Relaxed surfaces of ZnMg3Te4 (I-42m)

Miller indices refer to the conventional cell with roughly a = 6.3 Å, c = 12.7 Å. A slab's termination, or an adsorbate's site, needn't be the most stable one. Unless it was free, the lattice is the bulk crystal's, which may come from another functional.

A (110) slab (9 Mg, 12 Te and 3 Zn atoms), relaxed in r2SCAN+rVV10 with the first 8 atoms held:
24
Lattice="7.7742 0 0 -2.5785 7.3342 0 0 0 25.6388" pbc="T T F"
Mg 0 0 11.654
Te 0.093 2.791 11.654
Zn 2.598 3.667 11.654
Te 2.594 6.321 11.654
Te 3.852 2.778 13.817
Mg 3.887 0 13.901
Mg -1.289 3.667 13.901
Te -1.324 6.445 13.985
Te -0.09 2.708 6.97
Te 2.612 6.521 6.97
Zn 7.405 0.262 7.731
Mg 2.277 3.895 7.671
Mg -1.238 3.628 9.316
Mg 1.362 7.299 9.316
Te -1.291 6.422 9.353
Te 3.905 2.741 9.544
Te 0.016 2.636 16.131
Te 2.715 6.445 16.131
Mg 2.625 3.648 16.212
Zn -2.519 7.292 16.235
Mg 3.549 0.271 17.897
Mg 6.117 3.896 17.897
Te -1.451 6.535 18.503
Te 3.729 2.866 18.627

A (102) slab (15 Mg, 20 Te and 5 Zn atoms), relaxed in r2SCAN+rVV10:
40
Lattice="6.3556 0 0 0 17.9595 0 0 0 23.4518" pbc="T T F"
Te 1.557 4.516 6.995
Te 1.584 9.092 7.053
Te 1.634 13.372 7.066
Te 1.429 17.936 7.105
Mg 2.828 2.228 7.729
Mg 2.852 6.783 7.731
Mg 2.855 15.708 7.737
Zn 2.803 11.215 7.827
Mg 0.152 4.492 9.376
Mg 0.142 8.993 9.417
Te 4.827 11.234 9.447
Mg 0.135 13.47 9.39
Zn 0.164 17.952 9.401
Te 4.958 2.165 9.466
Te 4.949 15.791 9.49
Te 4.858 6.735 9.582
Te 1.616 0.006 11.656
Mg 3.299 2.241 11.696
Te 1.737 4.559 11.704
Zn 3.289 6.731 11.726
Te 1.737 8.902 11.747
Mg 3.289 15.71 11.726
Mg 3.299 11.22 11.755
Te 1.616 13.455 11.795
Te 4.858 6.726 13.87
Te 4.827 2.227 14.004
Mg 0.142 4.468 14.035
Te 4.958 11.296 13.985
Te 4.949 15.63 13.962
Mg 0.152 8.97 14.076
Zn 0.164 13.468 14.051
Mg 0.135 17.951 14.062
Zn 2.803 2.246 15.624
Mg 2.852 6.678 15.721
Mg 2.828 11.234 15.722
Mg 2.855 15.713 15.715
Te 1.429 13.485 16.347
Te 1.634 0.089 16.386
Te 1.584 4.369 16.398
Te 1.557 8.945 16.457

A (103) slab (18 Mg, 24 Te and 6 Zn atoms), relaxed in r2SCAN+rVV10 with the first 18 atoms held:
48
Lattice="11.8838 0 0 3.399 12.2482 0 0 0 24.8826" pbc="T T F"
Mg 10.172 0.475 10.681
Mg 11.871 6.599 10.681
Te 0.871 1.469 11.048
Te 2.571 7.593 11.048
Mg 4.23 5.422 11.561
Mg 5.929 11.546 11.561
Te 5.134 0.163 12.009
Te 6.833 6.287 12.009
Zn 8.472 4.245 12.441
Zn 10.172 10.369 12.441
Te 10.929 5.15 12.874
Te 12.629 11.274 12.874
Mg 12.715 3.067 13.322
Mg 14.414 9.191 13.322
Te 3.371 4.073 13.835
Te 5.07 10.197 13.835
Mg 5.073 1.89 14.202
Mg 6.773 8.014 14.202
Te 7.944 6.818 7.273
Te 9.416 12.065 7.398
Mg 8.296 9.602 7.771
Te 13.877 11.256 8.318
Te 12.058 5.101 8.37
Mg 9.363 4.786 8.531
Mg 11.298 10.638 8.69
Te 4.221 3.858 9.254
Te 5.888 9.963 9.285
Zn 3.352 9.436 9.43
Zn 1.727 3.378 9.478
Mg 5.778 1.589 9.64
Mg 7.346 7.649 9.783
Te 8.412 2.72 10.215
Te 10.066 8.765 10.326
Te 9.461 8.906 14.547
Te 7.721 2.929 14.665
Mg 11.266 6.541 15.113
Mg 9.364 0.591 15.237
Zn 1.826 0.066 15.371
Zn 3.759 6.015 15.482
Te 11.842 1.76 15.629
Te 13.709 7.783 15.606
Mg 9.307 11.161 16.171
Mg 8.046 5.166 16.356
Te 4.014 0.762 16.503
Te 5.896 6.841 16.569
Mg 11.418 8.758 17.061
Te 11.661 11.441 17.465
Te 10.292 6.188 17.617

A (001) slab (6 Mg, 8 Te and 2 Zn atoms), relaxed in r2SCAN+rVV10:
16
Lattice="6.3556 0 0 0 6.3556 0 0 0 27.0074" pbc="T T F"
Te 4.646 1.381 8.743
Te 1.71 4.975 8.743
Mg 0 3.178 9.681
Zn 0 0 10.166
Mg 3.178 3.178 10.271
Te 1.431 1.623 11.888
Te 4.925 4.733 11.888
Mg 3.178 0 13.308
Mg 0 3.178 13.699
Te 4.609 1.555 15.12
Te 1.747 4.801 15.12
Mg 0 0 16.737
Zn 3.178 3.178 16.841
Mg 3.178 0 17.327
Te 1.468 1.797 18.264
Te 4.888 4.559 18.264
